Relaxed point defects in Al3SSeTe (P1)

Each is one defect in a periodic cell, named by the atoms that it adds and removes. Nearby atoms may have rearranged, and its site needn't be the most stable one. Unless it was free, the lattice is the bulk crystal's, which may come from another functional.

Al in place of one Se atom (Al25S8Se7Te8, charge +1), relaxed in r2SCAN+rVV10:
48
Lattice="0.0002 11.3905 -0.0006 5.5402 5.6946 -8.3812 -7.6051 5.6944 -8.286" pbc="T T T"
S -2.157 11.395 -14.365
Se -2.042 19.01 -14.238
Te -2.155 15.208 -14.13
Te 2.198 15.095 -11.023
Se 2.229 7.597 -10.906
Te -1.099 9.441 -10.792
S 2.198 11.464 -10.809
Se -1.08 13.259 -10.823
Se -4.303 7.597 -10.747
Te -4.372 15.208 -10.744
S -1.092 17.107 -10.665
S -4.357 11.36 -10.587
Al 1.027 17.196 -9.758
Al 1.324 9.558 -9.741
Al 4.298 11.523 -9.714
Al -5.269 9.496 -9.556
Al -2.275 11.495 -9.591
Al 1.05 13.122 -9.617
Al -1.961 15.228 -9.624
Al -5.573 17.277 -9.565
Al -2.21 7.395 -9.489
Al -5.453 13.113 -9.544
Al 1.18 5.729 -7.173
Al 4.611 15.225 -7.167
Al 4.35 7.445 -7.12
Al 1.39 9.591 -7.148
Al 4.307 11.548 -7.118
Al -1.901 15.238 -7.051
Al -5.675 6.216 -6.973
Al -5.378 9.296 -6.956
Al -2.276 11.488 -7.016
Al -5.445 13.086 -6.973
Al 1.086 13.125 -7.029
Al -1.991 7.323 -6.848
S -0.775 5.563 -6.018
Se 2.22 7.599 -5.99
S -4.336 11.272 -5.963
S 2.269 11.406 -6.033
Te -4.298 4.066 -5.866
Te -0.916 9.529 -5.865
Se -1.072 13.275 -5.85
Te 2.326 15.149 -5.847
Al -3.881 7.303 -5.086
Te -0.016 3.793 -2.523
Se 0.023 7.573 -2.486
S -0.017 11.402 -2.365
Al -0.933 9.524 -1.379
Al -1.175 1.733 -1.314

Al in place of one Se atom (Al25S8Se7Te8, charge +3), relaxed in r2SCAN+rVV10:
48
Lattice="0.0002 11.3905 -0.0006 5.5402 5.6946 -8.3812 -7.6051 5.6944 -8.286" pbc="T T T"
S -2.072 11.396 -14.218
Te -2.021 15.145 -14.07
Se -2.044 18.974 -14.146
Te -1.017 9.54 -10.825
Te -4.299 15.146 -10.826
Te 2.234 15.183 -10.765
S -1 17.032 -10.75
Se 2.209 7.619 -10.748
S 2.239 11.414 -10.679
S -4.308 11.454 -10.693
Se -1.05 13.277 -10.715
Se -4.336 7.615 -10.515
Al -1.949 7.404 -9.74
Al -5.39 9.756 -9.7
Al -5.676 17.039 -9.73
Al 4.368 7.422 -9.629
Al 1.359 9.593 -9.562
Al -2.278 11.516 -9.554
Al 4.274 11.52 -9.594
Al 1.11 13.097 -9.559
Al -1.932 15.246 -9.585
Al 1.021 17.227 -9.581
Al -5.469 13.119 -9.532
Al -4.293 7.601 -7.986
Al -5.758 5.487 -7.085
Al -1.72 7.399 -7.088
Al -5.417 9.878 -7.05
Al 1.053 5.828 -6.97
Al 4.413 7.417 -7.05
Al 1.37 9.573 -6.971
Al -2.258 11.502 -6.982
Al 4.296 11.502 -7.002
Al 1.125 13.086 -6.994
Al 4.637 15.225 -7.018
Al -1.921 15.25 -7.007
Al -5.443 13.127 -6.937
S -0.997 5.667 -5.856
S 2.271 11.404 -5.879
Se 2.291 7.603 -5.839
S -4.29 11.405 -5.841
Se -1.041 13.289 -5.843
Te 2.286 15.175 -5.814
Te -1.041 9.48 -5.725
Te -4.274 15.255 -5.739
Te -0.091 3.796 -2.54
Se -0.016 7.582 -2.383
S -0.097 11.399 -2.406
Al -0.916 9.541 -1.241

Al in place of one Se atom (Al25S8Se7Te8, charge -1), loosely relaxed in r2SCAN+rVV10:
48
Lattice="0.0002 11.3905 -0.0006 5.5402 5.6946 -8.3812 -7.6051 5.6944 -8.286" pbc="T T T"
Se -2.074 18.968 -14.354
S -2.034 11.387 -14.349
Te -2.019 15.13 -14.09
Te -1.059 9.489 -11.015
Te 2.248 15.204 -11.001
S 2.328 11.314 -10.853
Te -4.398 15.162 -10.937
S -1.044 17.183 -10.851
Se -4.317 7.578 -10.673
Se 2.192 7.578 -10.709
S -4.451 11.343 -10.744
Al 1.246 9.624 -9.706
Al 4.297 11.401 -9.677
Al 1.46 13.084 -9.674
Al -2.12 15.544 -9.661
Al 0.943 17.115 -9.685
Al -2.095 7.456 -9.639
Al -5.318 9.548 -9.61
Al -2.447 11.234 -9.619
Al -5.405 13.105 -9.6
Al -5.551 17.131 -9.614
Al -1.032 13.293 -9.284
Al 1.494 13.135 -7.161
Al 0.991 5.753 -7.098
Al 4.459 7.428 -7.116
Al -2.06 7.45 -7.068
Al -5.26 9.575 -7.053
Al 1.297 9.611 -7.115
Al -2.382 11.207 -7.098
Al 4.306 11.414 -7.112
Al 4.574 15.271 -7.134
Al -2.096 15.541 -7.146
Al -5.515 5.738 -7.046
Al -5.398 13.108 -7.031
Se -1.001 13.3 -6.597
Se 2.246 7.595 -6.069
Se -4.276 7.583 -5.995
S -0.986 5.741 -5.894
S 2.297 11.349 -5.943
S -4.357 11.379 -5.891
Te 2.295 15.234 -5.772
Te -0.942 9.479 -5.708
Te -4.297 15.151 -5.731
Te -0.04 3.709 -2.617
S -0.017 11.403 -2.368
Se -0.027 7.56 -2.348
Al -1.135 1.723 -1.293
Al -0.993 9.571 -1.319

Al in place of one Se atom (Al25S8Se7Te8, charge -3), loosely relaxed in r2SCAN+rVV10:
48
Lattice="0.0002 11.3905 -0.0006 5.5402 5.6946 -8.3812 -7.6051 5.6944 -8.286" pbc="T T T"
S -2.087 11.349 -14.278
Se -2.063 18.974 -14.2
Te -2.061 15.211 -14.125
Al -1.099 13.27 -11.591
Se 2.261 7.575 -10.767
Te -1.064 9.481 -10.755
Te 2.249 15.153 -10.805
Se -4.327 7.584 -10.663
S 2.253 11.364 -10.707
Te -4.305 15.197 -10.676
S -4.355 11.363 -10.601
S -1.034 17.104 -10.642
Al 0.692 13.067 -9.823
Al -1.707 14.923 -9.757
Al 1.335 9.563 -9.661
Al 4.257 11.534 -9.663
Al -2.118 11.853 -9.746
Al -2.121 7.398 -9.57
Al 4.404 7.404 -9.614
Al -5.455 13.085 -9.58
Al 1.01 17.179 -9.643
Al -5.215 9.562 -9.519
Al -5.557 17.191 -9.519
Al -2.26 11.514 -7.164
Al 1.091 13.102 -7.24
Al -1.914 15.209 -7.176
Al 1.028 5.812 -7.07
Al 1.348 9.545 -7.085
Al 4.286 11.542 -7.12
Al 4.605 15.202 -7.11
Al -5.558 5.809 -6.952
Al -2.129 7.393 -7.022
Al 4.423 7.407 -7.039
Al -5.218 9.552 -6.954
Al -5.458 13.089 -7.009
S -1.006 5.657 -5.978
S 2.241 11.406 -6.042
Se 2.262 7.592 -5.888
S -4.291 11.401 -5.932
Se -1.017 13.271 -5.917
Te 2.246 15.156 -5.888
Se -4.283 7.575 -5.808
Te -1.006 9.496 -5.838
Te -4.274 15.162 -5.824
Se -0.01 7.586 -2.455
Te 0.006 3.773 -2.431
S 0.001 11.4 -2.31
Al -0.941 9.535 -1.29

Al in place of one Se atom (Al25S8Se7Te8, charge +2, atomic moments summing to 0.3 μB), relaxed in r2SCAN+rVV10:
48
Lattice="0.0002 11.3905 -0.0006 5.5402 5.6946 -8.3812 -7.6051 5.6944 -8.286" pbc="T T T"
S -2.117 11.389 -14.23
Se -2.048 18.969 -14.174
Te -2.073 15.161 -14.052
Te -1.013 9.562 -10.902
Te -4.313 15.163 -10.814
Te 2.252 15.151 -10.841
S -0.976 17.033 -10.782
Se 2.215 7.601 -10.735
S 2.252 11.405 -10.677
S -4.306 11.459 -10.72
Se -1.044 13.282 -10.709
Se -4.279 7.637 -10.408
Al -1.829 7.427 -9.688
Al -5.377 9.778 -9.652
Al -5.626 17.076 -9.654
Al 4.377 7.429 -9.616
Al 1.325 9.586 -9.586
Al -2.278 11.501 -9.577
Al 4.289 11.502 -9.597
Al 1.13 13.107 -9.572
Al -1.93 15.271 -9.609
Al 1.04 17.167 -9.597
Al -5.447 13.106 -9.532
Al -4.268 7.635 -7.852
Al -1.717 7.396 -7.12
Al -5.472 9.876 -7.051
Al -5.741 5.58 -7.015
Al 1.056 5.771 -7.009
Al 4.387 7.431 -7.047
Al 1.313 9.568 -6.998
Al -2.285 11.476 -6.996
Al 4.278 11.492 -7.009
Al 1.117 13.1 -7.004
Al 4.598 15.214 -7.032
Al -1.934 15.275 -7.033
Al -5.437 13.11 -6.944
S -0.975 5.656 -5.884
Se 2.245 7.59 -5.88
S 2.241 11.395 -5.912
Se -1.07 13.29 -5.888
S -4.306 11.402 -5.834
Te 2.28 15.151 -5.77
Te -1.045 9.486 -5.72
Te -4.275 15.257 -5.744
Te -0.071 3.782 -2.538
Se -0.003 7.578 -2.37
S -0.056 11.4 -2.349
Al -0.936 9.534 -1.24

Al in place of one Se atom (Al25S8Se7Te8, charge -2, atomic moments summing to 0.3 μB), loosely relaxed in r2SCAN+rVV10:
48
Lattice="0.0002 11.3905 -0.0006 5.5402 5.6946 -8.3812 -7.6051 5.6944 -8.286" pbc="T T T"
S -2.066 11.379 -14.271
Se -2.057 18.976 -14.243
Te -2.036 15.168 -14.078
Al -1.083 13.296 -11.096
Se 2.233 7.566 -10.756
Te -1.052 9.477 -10.837
S 2.336 11.305 -10.758
Te -4.353 15.203 -10.761
Te 2.27 15.183 -10.84
Se -4.308 7.573 -10.665
S -4.459 11.313 -10.654
S -1.038 17.19 -10.709
Al 1.03 13.029 -9.802
Al 1.321 9.565 -9.67
Al -2.306 11.605 -9.743
Al -1.861 15.237 -9.723
Al -2.114 7.439 -9.566
Al 4.307 11.466 -9.642
Al -5.442 13.095 -9.588
Al -5.568 17.184 -9.551
Al 0.99 17.166 -9.642
Al -5.275 9.516 -9.539
Al -2.276 11.458 -7.166
Al 1.166 13.104 -7.226
Al -1.962 15.295 -7.151
Al 1.014 5.796 -7.067
Al 4.431 7.415 -7.059
Al 1.336 9.554 -7.089
Al 4.309 11.483 -7.084
Al 4.625 15.246 -7.098
Al -5.552 5.805 -6.978
Al -2.129 7.407 -7.006
Al -5.231 9.544 -6.974
Al -5.435 13.1 -7.022
Se -1.02 13.286 -6.05
S -4.293 11.39 -5.952
S 2.254 11.394 -6.027
S -1.01 5.681 -5.944
Se 2.259 7.587 -5.932
Te 2.27 15.164 -5.885
Se -4.294 7.576 -5.828
Te -0.996 9.499 -5.82
Te -4.285 15.171 -5.809
Te -0.018 3.741 -2.491
Se -0.021 7.576 -2.401
S -0.008 11.406 -2.337
Al -1.147 1.706 -1.256
Al -0.931 9.562 -1.281

Al in place of one S atom (Al25S7Se8Te8, charge +1), relaxed in r2SCAN+rVV10:
48
Lattice="0.0002 11.3905 -0.0006 5.5402 5.6946 -8.3812 -7.6051 5.6944 -8.286" pbc="T T T"
Se -2.071 19.079 -14.257
Te -2.042 14.996 -14.196
Al -1.587 11.654 -13.343
Te -1.1 9.567 -11.02
Se -1.125 13.18 -10.898
Te 2.234 15.159 -10.896
Se 2.235 7.566 -10.817
S 2.278 11.388 -10.784
Te -4.401 15.203 -10.82
S -1.047 17.076 -10.792
Se -4.392 7.551 -10.7
S -4.37 11.392 -10.734
Al -2.157 7.428 -9.753
Al 1.318 9.563 -9.75
Al 4.315 11.479 -9.653
Al 1.111 13.077 -9.728
Al -1.991 15.242 -9.749
Al 0.996 17.174 -9.675
Al 4.365 7.361 -9.589
Al -5.275 9.565 -9.614
Al -2.358 11.463 -9.599
Al -5.467 13.104 -9.587
Al -5.594 17.179 -9.456
Al -1.995 7.523 -7.176
Al 1.323 9.568 -7.155
Al -1.898 15.2 -7.158
Al 1.003 5.793 -7.098
Al 4.334 11.503 -7.086
Al 1.115 13.079 -7.134
Al 4.261 7.069 -6.984
Al -5.217 9.552 -7.047
Al -2.303 11.486 -7.015
Al -5.445 13.127 -7.013
Al 4.47 15.502 -7.005
Al -5.362 5.848 -6.831
S -1.059 5.696 -6.109
S 2.277 11.376 -6.07
Se -4.071 7.703 -5.966
Se -1.008 13.272 -5.957
Se 2.132 7.616 -5.928
S -4.355 11.387 -5.937
Te -0.955 9.534 -5.832
Te -4.162 15.113 -5.827
Te 2.148 15.152 -5.823
Te -0.061 3.729 -2.474
Se -0.049 7.614 -2.379
S -0.006 11.381 -2.294
Al -0.97 9.577 -1.225

Al in place of one S atom (Al25S7Se8Te8, charge +3), loosely relaxed in r2SCAN+rVV10:
48
Lattice="0.0002 11.3905 -0.0006 5.5402 5.6946 -8.3812 -7.6051 5.6944 -8.286" pbc="T T T"
S -2.034 11.397 -14.253
Se -2.079 18.994 -14.197
Te -2.05 15.187 -14.103
Te -0.98 9.53 -10.888
Te -4.328 15.162 -10.859
Se -4.348 7.614 -10.77
Se -0.978 13.267 -10.759
Te 2.252 15.188 -10.845
Se 2.229 7.625 -10.729
S -1.034 17.103 -10.734
S -4.339 11.395 -10.609
Al -2.16 7.439 -9.699
Al -1.946 15.259 -9.683
Al -5.257 9.547 -9.578
Al -2.246 11.501 -9.62
Al 4.227 11.492 -9.559
Al -5.435 13.145 -9.563
Al 1.2 13.063 -9.607
Al -5.549 17.187 -9.648
Al 0.96 17.208 -9.589
Al 1.31 9.561 -9.537
Al -5.603 5.787 -7.059
Al -2.118 7.486 -7.126
Al -1.933 15.227 -7.107
Al 4.611 15.285 -7.051
Al 1.04 5.823 -6.986
Al 4.433 7.412 -7.047
Al -5.277 9.593 -6.977
Al -2.261 11.503 -7.037
Al -5.489 13.069 -6.961
Al 1.167 13.108 -6.979
Al 1.342 9.582 -6.928
Al 4.262 11.498 -6.948
S -1.135 5.717 -5.955
Se -4.27 7.531 -5.899
Se 2.272 7.602 -5.874
S -4.304 11.391 -5.927
S 2.244 11.404 -5.872
Se -1.021 13.304 -5.918
Te -1.031 9.495 -5.788
Te -4.269 15.222 -5.8
Te 2.263 15.203 -5.795
Al -3.137 5.849 -4.057
Te -0.075 3.821 -2.476
S -0.02 11.4 -2.372
Se -0.061 7.563 -2.334
Al -1.123 1.712 -1.244
Al -0.926 9.59 -1.247

Al in place of one S atom (Al25S7Se8Te8, charge -1), loosely relaxed in r2SCAN+rVV10:
48
Lattice="0.0002 11.3905 -0.0006 5.5402 5.6946 -8.3812 -7.6051 5.6944 -8.286" pbc="T T T"
Al -2.057 11.227 -15.831
Se -2.018 18.865 -14.067
Te -2.006 15.145 -13.999
Te 2.175 15.238 -10.962
Te -1.06 9.533 -10.864
Te -4.342 15.132 -10.921
Se -4.324 7.65 -10.833
Se 2.178 7.603 -10.849
Se -1.038 13.282 -10.737
S -4.362 11.406 -10.576
S 2.276 11.427 -10.618
S -1.077 17.108 -10.601
Al -2.213 7.476 -9.585
Al 4.269 7.717 -9.58
Al -5.32 9.528 -9.596
Al 1.31 9.556 -9.633
Al -2.267 11.509 -9.582
Al 4.374 11.518 -9.615
Al -5.503 13.164 -9.562
Al 1.151 13.192 -9.598
Al -2.02 15.234 -9.598
Al 1.023 17.217 -9.612
Al -5.218 17.185 -9.534
Al 4.365 14.703 -7.189
Al 4.25 7.644 -7.068
Al 1.322 9.554 -7.073
Al -5.105 5.779 -7.039
Al 1.059 5.81 -7.045
Al -2.165 7.48 -7.029
Al -5.292 9.496 -7
Al 4.416 11.441 -7.047
Al -2.265 11.5 -7.025
Al -5.489 13.18 -6.974
Al 1.182 13.173 -7.044
Al -1.976 15.216 -7.031
S 2.312 11.389 -6.067
S -1.034 5.706 -6.044
S -4.352 11.384 -6.023
Se -1 13.254 -5.908
Se 2.155 7.631 -5.844
Se -4.233 7.652 -5.778
Te -0.995 9.552 -5.785
Te -4.226 15.133 -5.667
Te 2.242 15.207 -5.74
Te -0.018 3.823 -2.646
Se 0.016 7.546 -2.561
S 0.002 11.394 -1.683
Al -1.084 9.289 -1.273

Al in place of one S atom (Al25S7Se8Te8, charge -3), loosely relaxed in r2SCAN+rVV10:
48
Lattice="0.0002 11.3905 -0.0006 5.5402 5.6946 -8.3812 -7.6051 5.6944 -8.286" pbc="T T T"
S -2.058 11.405 -14.274
Te -2.06 15.216 -14.208
Se -2.076 18.976 -14.243
Al 2.189 11.368 -11.676
Se 2.248 7.54 -10.759
Se -4.331 7.58 -10.677
Te -1.036 9.45 -10.693
S -4.323 11.403 -10.702
Se -1.097 13.331 -10.664
Te -4.334 15.209 -10.732
Te 2.206 15.191 -10.723
S -1.046 17.093 -10.605
Al 3.947 11.543 -9.883
Al 1.543 9.814 -9.778
Al 1.255 12.792 -9.777
Al -5.245 9.593 -9.583
Al -2.288 11.519 -9.6
Al -5.51 13.07 -9.591
Al 1.038 17.227 -9.577
Al -2.183 7.413 -9.525
Al -1.972 15.266 -9.53
Al -5.571 17.212 -9.526
Al 4.322 11.529 -7.289
Al 1.371 9.578 -7.198
Al 1.148 13.089 -7.207
Al 4.418 7.422 -7.092
Al -5.483 13.07 -7.053
Al 4.658 15.258 -7.098
Al 1.047 5.838 -7.024
Al -2.153 7.417 -6.96
Al -5.23 9.615 -7.032
Al -2.292 11.528 -7.033
Al -1.951 15.269 -6.962
Al -5.535 5.829 -6.947
S 2.3 11.4 -6.065
S -0.986 5.701 -5.892
Se 2.283 7.628 -5.901
S -4.317 11.416 -5.908
Se -0.996 13.284 -5.901
Te 2.289 15.169 -5.882
Se -4.315 7.638 -5.811
Te -0.984 9.53 -5.845
Te -4.333 15.169 -5.734
Se 0.012 7.645 -2.461
Te 0.018 3.808 -2.448
S 0.003 11.409 -2.328
Al -1.145 1.743 -1.285
Al -0.908 9.546 -1.294

Al in place of one S atom (Al25S7Se8Te8, charge +2, atomic moments summing to 0.5 μB), relaxed in r2SCAN+rVV10:
48
Lattice="0.0002 11.3905 -0.0006 5.5402 5.6946 -8.3812 -7.6051 5.6944 -8.286" pbc="T T T"
S -2.029 11.398 -14.267
Se -2.077 18.987 -14.192
Te -2.05 15.19 -14.134
Te -0.972 9.56 -10.864
Se -4.377 7.62 -10.779
Te 2.222 15.136 -10.818
Te -4.367 15.158 -10.85
Se 2.21 7.667 -10.742
Se -0.971 13.254 -10.745
S -1.057 17.105 -10.719
S -4.345 11.406 -10.622
Al -2.178 7.471 -9.711
Al -1.967 15.236 -9.699
Al 4.385 7.401 -9.637
Al -5.27 9.567 -9.578
Al -2.267 11.513 -9.6
Al 3.975 11.491 -9.596
Al -5.487 13.122 -9.563
Al -5.564 17.196 -9.622
Al 0.978 17.225 -9.635
Al 1.357 9.674 -9.527
Al 1.164 13.03 -9.505
Al 1.112 5.824 -7.054
Al 4.437 7.412 -7.062
Al -2.154 7.52 -7.149
Al -1.947 15.186 -7.138
Al 4.63 15.271 -7.054
Al -5.569 5.813 -7.034
Al -5.257 9.579 -6.986
Al -2.26 11.507 -7.016
Al 4.247 11.506 -6.991
Al -5.484 13.078 -6.967
Al 1.348 9.585 -6.931
Al 1.148 13.104 -6.914
S -1.069 5.71 -6.094
Se -4.263 7.56 -5.875
Se 2.282 7.595 -5.876
S -4.309 11.392 -5.921
Se -1.045 13.31 -5.864
Te -1.028 9.49 -5.782
S 2.252 11.396 -5.834
Te -4.258 15.222 -5.799
Te 2.28 15.215 -5.789
Al -2.647 5.718 -4.057
Te -0.114 3.838 -2.441
S -0.034 11.395 -2.366
Se -0.126 7.529 -2.324
Al -0.946 9.576 -1.25

Al in place of one S atom (Al25S7Se8Te8, charge -2, atomic moments summing to 0.4 μB), loosely relaxed in r2SCAN+rVV10:
48
Lattice="0.0002 11.3905 -0.0006 5.5402 5.6946 -8.3812 -7.6051 5.6944 -8.286" pbc="T T T"
S -2.059 11.398 -14.277
Te -2.048 15.208 -14.181
Se -2.059 18.982 -14.223
Al 2.26 11.447 -11.698
Se -4.324 7.582 -10.683
Se 2.232 7.633 -10.748
Te -1.041 9.475 -10.731
S -4.342 11.398 -10.706
Se -1.136 13.33 -10.694
Te 2.208 15.114 -10.749
Te -4.354 15.193 -10.745
S -1.043 17.087 -10.654
Al 4.069 11.467 -9.82
Al 1.47 9.921 -9.69
Al 1.113 12.757 -9.722
Al -2.161 7.41 -9.559
Al -5.234 9.584 -9.578
Al -2.314 11.514 -9.603
Al -5.506 13.066 -9.579
Al -1.983 15.278 -9.551
Al 1.037 17.224 -9.628
Al -5.585 17.207 -9.547
Al 4.344 11.525 -7.224
Al 1.142 13.08 -7.152
Al 1.054 5.833 -7.066
Al 4.431 7.422 -7.093
Al 1.378 9.615 -7.127
Al 4.662 15.25 -7.097
Al -5.546 5.832 -6.967
Al -2.136 7.422 -6.992
Al -5.233 9.621 -7.023
Al -2.291 11.53 -7.029
Al -5.467 13.073 -7.03
Al -1.939 15.272 -6.982
S 2.319 11.42 -6.008
S -0.973 5.709 -5.927
Se 2.279 7.627 -5.93
S -4.31 11.412 -5.894
Se -1.005 13.289 -5.892
Te 2.287 15.177 -5.899
Se -4.304 7.638 -5.849
Te -0.989 9.529 -5.84
Te -4.318 15.186 -5.76
Te 0.043 3.761 -2.465
Se -0.004 7.598 -2.447
S -0.022 11.39 -2.344
Al -1.151 1.727 -1.285
Al -0.913 9.525 -1.291

Te in place of one Al atom (Al23S8Se8Te9, charge +1), loosely relaxed in r2SCAN+rVV10:
48
Lattice="0.0002 11.3905 -0.0006 5.5402 5.6946 -8.3812 -7.6051 5.6944 -8.286" pbc="T T T"
S -2.048 11.372 -14.322
Se -2.064 19 -14.25
Te -2.033 15.182 -14.033
Te -0.912 9.535 -11.052
Te 2.126 15.198 -10.891
Se 2.398 7.638 -10.805
S 2.38 11.37 -10.752
Te -4.282 15.143 -10.81
Se -4.32 7.635 -10.721
Se -1.01 12.625 -10.744
S -0.957 17.832 -10.747
S -4.322 11.325 -10.621
Al 1.393 9.567 -9.683
Al 1.168 12.999 -9.671
Te -1.69 15.236 -9.747
Al 1.025 17.362 -9.695
Al 4.387 11.465 -9.633
Al -2.226 7.742 -9.48
Al -5.299 9.535 -9.537
Al -5.416 13.039 -9.521
Al -5.505 17.24 -9.547
Al -2.351 11.185 -9.444
Al 1.074 5.822 -7.133
Al 4.469 7.448 -7.055
Al 1.333 9.562 -7.077
Al 4.348 11.466 -7.051
Al 1.21 13.098 -7.111
Al 4.611 15.253 -7.133
Al -5.536 5.836 -6.984
Al -5.439 13.062 -6.965
Al -1.982 15.229 -7.04
Al -2.177 7.551 -6.929
Al -5.259 9.54 -6.938
Al -2.273 11.363 -6.897
S -1.028 5.694 -6.125
S 2.283 11.38 -5.994
Se -1.005 13.278 -6.029
Se 2.282 7.599 -5.948
Te 2.27 15.198 -5.882
Se -4.326 7.589 -5.777
S -4.324 11.367 -5.849
Te -4.279 15.177 -5.846
Te -0.925 9.481 -5.638
Te 0.029 3.796 -2.557
Se 0.05 7.59 -2.409
S 0.059 11.397 -2.343
Al -0.968 9.565 -1.323
Al -1.028 1.761 -1.249

Te in place of one Al atom (Al23S8Se8Te9, charge -1), loosely relaxed in r2SCAN+rVV10:
48
Lattice="0.0002 11.3905 -0.0006 5.5402 5.6946 -8.3812 -7.6051 5.6944 -8.286" pbc="T T T"
Al -2.991 21.036 -15.131
Te -2.015 15.146 -14.193
Se -2.047 18.958 -14.197
S -2.589 11.329 -13.741
Se -4.158 7.775 -11.044
Te -0.964 9.531 -10.881
Te -4.251 15.122 -10.885
Se -1.011 13.29 -10.776
Te 2.321 15.159 -10.752
S -0.978 17.048 -10.764
Se 2.3 7.571 -10.729
S 2.307 11.387 -10.745
S -4.359 11.458 -10.66
Al -5.377 17.335 -10.143
Al -2.076 7.42 -9.753
Al -5.202 9.558 -9.639
Al 1.384 9.565 -9.647
Al -2.279 11.509 -9.642
Al 4.311 11.511 -9.589
Al 1.141 13.049 -9.629
Al -1.903 15.255 -9.593
Al 1.036 17.198 -9.618
Al 4.435 7.373 -9.463
Al -5.418 13.138 -9.465
Te -5.895 6.359 -7.689
Al -2.095 7.358 -7.186
Al 0.984 5.79 -7.051
Al 1.321 9.546 -7.074
Al -5.229 9.551 -7.086
Al -2.318 11.481 -7.062
Al 1.078 13.011 -7.078
Al 4.309 11.491 -7.025
Al -2.035 15.195 -6.999
Al 4.387 7.247 -6.869
Al -5.369 13.182 -6.89
S -1.063 5.678 -6.001
Se -4.255 7.539 -6.043
S 2.25 11.351 -5.957
Se 2.138 7.607 -5.895
Te -1.072 9.443 -5.899
S -4.324 11.338 -5.94
Se -1.042 13.209 -5.922
Te 2.131 15.097 -5.905
Te -4.232 15.127 -5.658
Te -0.032 3.75 -2.401
Se 0.012 7.632 -2.293
S -0.015 11.387 -2.342
Al -0.855 9.594 -1.082

Te in place of one Al atom (Al23S8Se8Te9, charge -3), loosely relaxed in r2SCAN+rVV10:
48
Lattice="0.0002 11.3905 -0.0006 5.5402 5.6946 -8.3812 -7.6051 5.6944 -8.286" pbc="T T T"
S -2.091 11.371 -14.375
Se -2.09 19.008 -14.264
Te -2.039 15.194 -14.148
Se -0.903 12.907 -11.326
S -0.872 17.467 -11.229
Te -4.463 15.197 -11.013
Se 2.282 7.604 -10.78
Te 2.178 15.169 -10.8
Se -4.333 7.569 -10.66
S 2.261 11.375 -10.691
Te -1.139 9.476 -10.636
S -4.312 11.454 -10.59
Al 0.842 13.088 -9.751
Al 0.771 17.202 -9.762
Al -2.058 7.175 -9.707
Al 1.321 9.542 -9.664
Al -2.148 11.737 -9.697
Al -5.182 9.579 -9.581
Al 4.28 11.49 -9.641
Al -5.432 13.264 -9.631
Al -5.534 17.073 -9.63
Te -1.394 15.165 -8.732
Al 0.83 5.794 -7.186
Al 0.921 13.099 -7.171
Al 4.599 15.241 -7.169
Al -2.091 7.285 -7.134
Al 4.388 7.44 -7.09
Al 1.357 9.538 -7.095
Al 4.281 11.5 -7.084
Al -2.183 11.638 -7.113
Al -5.541 5.757 -7.043
Al -5.232 9.57 -7.038
Al -5.437 13.185 -7.038
Al -1.867 15.234 -6.337
S -4.272 11.429 -6.05
Se -4.273 7.577 -5.986
Se 2.233 7.552 -5.97
Te -1.057 9.475 -5.969
S 2.226 11.409 -6.049
Te 2.189 15.174 -6.049
S -0.967 5.852 -5.664
Te -4.407 15.195 -5.591
Se -0.966 13.116 -5.544
Te 0.038 3.804 -2.466
Se -0.054 7.569 -2.414
S -0.048 11.423 -2.321
Al -1.148 1.756 -1.26
Al -0.957 9.553 -1.332

Te in place of one Al atom (Al23S8Se8Te9, charge -2, atomic moments summing to 0.5 μB), loosely relaxed in r2SCAN+rVV10:
48
Lattice="0.0002 11.3905 -0.0006 5.5402 5.6946 -8.3812 -7.6051 5.6944 -8.286" pbc="T T T"
S -2.113 11.371 -14.34
Te -2.055 15.195 -14.16
Se -2.128 19.006 -14.238
Se -0.925 12.941 -11.31
S -0.855 17.495 -11.247
Se 2.312 7.59 -10.775
Te -4.266 15.159 -10.792
Te 2.192 15.175 -10.826
Se -4.319 7.544 -10.668
Te -1.121 9.492 -10.67
S 2.279 11.387 -10.71
S -4.317 11.423 -10.595
Al 0.87 13.083 -9.792
Al 0.795 17.213 -9.793
Al -2.034 7.21 -9.712
Al 1.335 9.545 -9.692
Al 4.311 11.506 -9.667
Al -2.151 11.712 -9.702
Al -5.18 9.549 -9.576
Al -5.44 13.167 -9.558
Al -5.525 17.112 -9.565
Te -1.635 15.278 -8.824
Al 0.855 5.819 -7.174
Al 0.949 13.094 -7.179
Al 4.593 15.245 -7.161
Al -2.102 7.306 -7.139
Al 4.405 7.429 -7.103
Al 1.332 9.548 -7.133
Al 4.289 11.508 -7.106
Al -2.215 11.624 -7.113
Al -5.564 5.76 -6.984
Al -5.232 9.553 -7.026
Al -5.471 13.135 -6.973
Al -1.983 15.25 -6.366
S 2.219 11.411 -6.082
Se -4.27 7.57 -5.959
Se 2.23 7.575 -5.992
Te -1.054 9.487 -5.964
S -4.276 11.4 -6.008
Te 2.181 15.178 -6.041
S -0.98 5.824 -5.709
Se -0.986 13.165 -5.617
Te -4.463 15.172 -5.55
Te 0.05 3.803 -2.484
Se 0.001 7.594 -2.44
S 0.016 11.386 -2.347
Al -1.098 1.735 -1.279
Al -0.947 9.55 -1.329
